Relaxed structures: Cu(001) on YVO4(100) (zircon structure)

The metal film is strained to fit the substrate, and the learned potential PET-MAD placed it. DFT then relaxed the substrate's upper half and the film's two nearest planes, with the rest of the film rigid.

The substrate's slab alone (48 O, 12 V and 12 Y atoms), relaxed in r2SCAN+rVV10:
72
Lattice="0 7.1046 0 -12.5436 0 0 0 0 28.0644" pbc="T T F"
O -8.239 0.005 5.5
O -1.967 0.005 5.5
O -9.009 3.553 5.5
O -2.737 3.553 5.5
O -10.537 1.301 6.636
O -4.265 1.301 6.636
O -6.709 2.253 6.631
O -0.437 2.253 6.631
O -6.71 4.854 6.629
O -0.438 4.854 6.629
O -10.536 5.805 6.63
O -4.264 5.805 6.63
V -9.393 0.001 6.69
V -3.121 0.001 6.69
V -7.854 3.554 6.689
V -1.582 3.554 6.689
Y -6.311 0.001 6.82
Y -0.039 0.001 6.82
Y -10.937 3.552 6.821
Y -4.665 3.552 6.821
O -8.91 3.553 8.068
O -2.638 3.553 8.068
O -8.335 7.101 8.069
O -2.063 7.101 8.069
O -11.447 3.552 9.008
O -5.176 3.552 9.008
O -12.072 7.104 9.008
O -5.8 7.104 9.008
V -10.976 0 10.316
Y -7.84 0 10.316
V -4.704 0 10.316
Y -1.568 0 10.316
O -9.886 1.311 10.316
O -3.614 1.311 10.316
O -7.362 2.241 10.316
O -1.09 2.241 10.316
Y -9.408 3.552 10.316
V -6.272 3.552 10.316
Y -3.136 3.552 10.316
V 0 3.552 10.316
O -7.362 4.863 10.316
O -1.09 4.863 10.316
O -9.886 5.794 10.316
O -3.614 5.794 10.316
O -12.075 0 11.624
O -5.803 0 11.624
O -11.446 3.552 11.625
O -5.174 3.552 11.625
O -8.909 3.554 12.564
O -2.637 3.554 12.564
O -8.339 7.101 12.563
O -2.067 7.101 12.563
Y -10.939 3.552 13.813
Y -4.667 3.552 13.813
Y -6.313 7.104 13.813
Y -0.041 7.104 13.813
V -9.395 -0.001 13.942
V -3.123 -0.001 13.942
V -7.856 3.553 13.945
V -1.584 3.553 13.945
O -10.539 1.3 13.994
O -4.267 1.3 13.994
O -6.712 2.252 14.004
O -0.441 2.252 14.004
O -6.714 4.854 14.004
O -0.442 4.854 14.004
O -10.539 5.805 14
O -4.267 5.805 14
O -8.241 0.002 15.132
O -1.969 0.002 15.132
O -9.015 3.551 15.131
O -2.743 3.551 15.131

The strained film alone (60 Cu atoms), relaxed in r2SCAN+rVV10:
60
Lattice="0 7.1046 0 -12.5436 0 0 0 0 28.0644" pbc="T T F"
Cu -10.554 0.211 17.292
Cu -8.045 0.211 17.292
Cu -5.536 0.211 17.292
Cu -3.028 0.211 17.292
Cu -0.519 0.211 17.292
Cu -10.554 2.579 17.292
Cu -8.045 2.579 17.292
Cu -5.536 2.579 17.292
Cu -3.028 2.579 17.292
Cu -0.519 2.579 17.292
Cu -10.554 4.948 17.292
Cu -8.045 4.948 17.292
Cu -5.536 4.948 17.292
Cu -3.028 4.948 17.292
Cu -0.519 4.948 17.292
Cu -11.809 1.395 19.104
Cu -9.3 1.395 19.104
Cu -6.791 1.395 19.104
Cu -4.283 1.395 19.104
Cu -1.774 1.395 19.104
Cu -11.809 3.764 19.104
Cu -9.3 3.764 19.104
Cu -6.791 3.764 19.104
Cu -4.283 3.764 19.104
Cu -1.774 3.764 19.104
Cu -11.809 6.132 19.104
Cu -9.3 6.132 19.104
Cu -6.791 6.132 19.104
Cu -4.283 6.132 19.104
Cu -1.774 6.132 19.104
Cu -10.555 0.212 20.975
Cu -8.046 0.212 20.975
Cu -5.537 0.212 20.975
Cu -3.029 0.212 20.975
Cu -0.52 0.212 20.975
Cu -10.555 2.58 20.975
Cu -8.046 2.58 20.975
Cu -5.537 2.58 20.975
Cu -3.029 2.58 20.975
Cu -0.52 2.58 20.975
Cu -10.555 4.948 20.975
Cu -8.046 4.948 20.975
Cu -5.537 4.948 20.975
Cu -3.029 4.948 20.975
Cu -0.52 4.948 20.975
Cu -11.809 1.396 22.755
Cu -9.301 1.396 22.755
Cu -6.792 1.396 22.755
Cu -4.283 1.396 22.755
Cu -1.774 1.396 22.755
Cu -11.809 3.764 22.755
Cu -9.301 3.764 22.755
Cu -6.792 3.764 22.755
Cu -4.283 3.764 22.755
Cu -1.774 3.764 22.755
Cu -11.809 6.133 22.755
Cu -9.301 6.133 22.755
Cu -6.792 6.133 22.755
Cu -4.283 6.133 22.755
Cu -1.774 6.133 22.755
